Relaxed point defects in ZnP2 (P21/c)

Each is one defect in a periodic cell, named by the atoms that it adds and removes. Nearby atoms may have rearranged, and its site needn't be the most stable one. Unless it was free, the lattice is the bulk crystal's, which may come from another functional.

Cu in place of one Zn atom (CuP32Zn15, charge +1), relaxed in HSE06:
48
Lattice="7.1996 0 7.3599 1.611 7.2639 -7.3591 -1.611 7.2639 7.3591" pbc="T T T"
P 1.697 5.506 -4.456
Cu 1.735 9.07 -4.445
P 3.036 7.194 -4.235
Zn 3.891 6.575 -2.053
P 5.847 7.79 -1.59
P 0.865 5.423 -0.77
Zn 0.929 9.099 -0.813
P 0.881 12.706 -0.768
Zn 0.914 1.825 -0.699
P 2.244 11.038 -0.553
P 2.243 3.769 -0.531
P 2.176 7.124 -0.426
P 6.633 7.369 0.426
P 2.939 6.729 1.597
Zn 3.089 4.315 1.683
Zn 3.093 11.601 1.66
Zn 4.882 7.951 2.012
P 5.074 3.092 2.089
P 5.035 10.35 2.074
P 0.081 5.469 2.913
Zn 0.103 9.059 2.921
P 1.444 7.138 3.146
P 1.324 3.725 3.268
P 1.355 11.043 3.26
P 5.854 3.505 4.112
P 5.862 10.768 4.076
P 5.78 7.398 4.203
Zn 7.133 5.485 4.442
P 7.166 9.071 4.36
P 2.144 4.176 5.268
Zn 2.313 6.565 5.334
P 2.138 11.433 5.279
Zn 4.093 2.935 5.708
Zn 4.097 10.2 5.697
P 4.268 7.795 5.751
P 0.589 7.133 6.95
P 5.029 7.38 7.772
P 4.983 3.479 7.939
P 4.976 10.758 7.903
Zn 6.318 5.416 8.143
P 6.334 9.082 8.108
Zn 6.321 12.683 8.139
P 6.303 1.796 8.23
P 1.341 6.736 8.976
Zn 3.292 7.96 9.384
P 4.149 7.393 11.607
Zn 5.513 5.486 11.811
P 5.518 9.054 11.856

Cu in place of one Zn atom (CuP32Zn15, atomic moments summing to 0.6 μB), relaxed in HSE06:
48
Lattice="7.1996 0 7.3599 1.611 7.2639 -7.3591 -1.611 7.2639 7.3591" pbc="T T T"
P 1.677 5.516 -4.449
Cu 1.732 9.068 -4.446
P 3.035 7.195 -4.228
Zn 3.883 6.578 -2.051
P 5.854 7.789 -1.583
P 0.843 5.398 -0.77
Zn 0.906 9.098 -0.828
P 0.85 12.67 -0.769
Zn 0.891 1.826 -0.72
P 2.245 3.76 -0.537
P 2.246 11.025 -0.538
P 2.152 7.112 -0.431
P 6.643 7.386 0.434
P 2.935 6.727 1.585
Zn 3.073 4.307 1.676
Zn 3.08 11.593 1.663
Zn 4.888 7.952 2.012
P 5.061 3.089 2.083
P 5.035 10.354 2.078
P 0.065 5.484 2.911
Zn 0.084 9.058 2.91
P 1.445 7.143 3.137
P 1.324 3.737 3.252
P 1.341 11.049 3.26
P 5.835 3.491 4.105
P 5.847 10.749 4.085
P 5.76 7.387 4.208
Zn 7.124 5.477 4.446
P 7.163 9.045 4.358
P 2.124 4.168 5.262
Zn 2.294 6.559 5.331
P 2.136 11.435 5.273
Zn 4.084 2.939 5.704
Zn 4.095 10.2 5.692
P 4.259 7.788 5.761
P 0.558 7.113 6.934
P 5.033 7.391 7.78
P 4.957 3.482 7.914
P 4.953 10.763 7.891
Zn 6.309 5.409 8.15
P 6.339 9.105 8.105
Zn 6.314 12.681 8.149
P 6.321 1.828 8.222
P 1.32 6.735 8.961
Zn 3.284 7.954 9.377
P 4.135 7.386 11.592
Zn 5.509 5.476 11.809
P 5.515 9.042 11.841

Cu in place of one Zn atom (CuP32Zn15, charge -1), relaxed in HSE06:
48
Lattice="7.1996 0 7.3599 1.611 7.2639 -7.3591 -1.611 7.2639 7.3591" pbc="T T T"
Cu 1.722 9.056 -4.451
P 1.682 5.519 -4.446
P 3.031 7.208 -4.233
Zn 3.887 6.587 -2.061
P 5.865 7.787 -1.581
Zn 0.861 1.84 -0.764
P 0.847 5.399 -0.771
Zn 0.875 9.108 -0.827
P 0.847 12.662 -0.77
P 2.247 3.755 -0.543
P 2.251 11.021 -0.541
P 2.151 7.12 -0.433
P 6.673 7.426 0.433
P 2.949 6.731 1.579
Zn 3.058 4.301 1.679
Zn 3.099 11.589 1.655
Zn 4.921 7.956 2.019
P 5.052 3.091 2.08
P 5.064 10.36 2.082
P 0.071 5.478 2.91
Zn 0.086 9.055 2.899
P 1.454 7.14 3.133
P 1.316 3.715 3.252
P 1.354 11.052 3.257
P 5.84 3.477 4.095
P 5.857 10.72 4.104
P 5.756 7.395 4.224
Zn 7.116 5.479 4.444
P 7.191 9.019 4.386
P 2.129 4.164 5.253
Zn 2.288 6.558 5.339
P 2.142 11.439 5.273
Zn 4.096 2.942 5.706
Zn 4.108 10.204 5.695
P 4.253 7.786 5.776
P 0.544 7.118 6.931
P 5.045 7.408 7.792
P 4.965 3.482 7.891
P 4.947 10.772 7.895
Zn 6.306 5.411 8.149
P 6.352 9.131 8.118
P 6.379 1.861 8.198
Zn 6.309 12.697 8.151
P 1.317 6.736 8.955
Zn 3.289 7.951 9.376
P 4.132 7.377 11.579
Zn 5.506 5.459 11.805
P 5.527 9.025 11.806
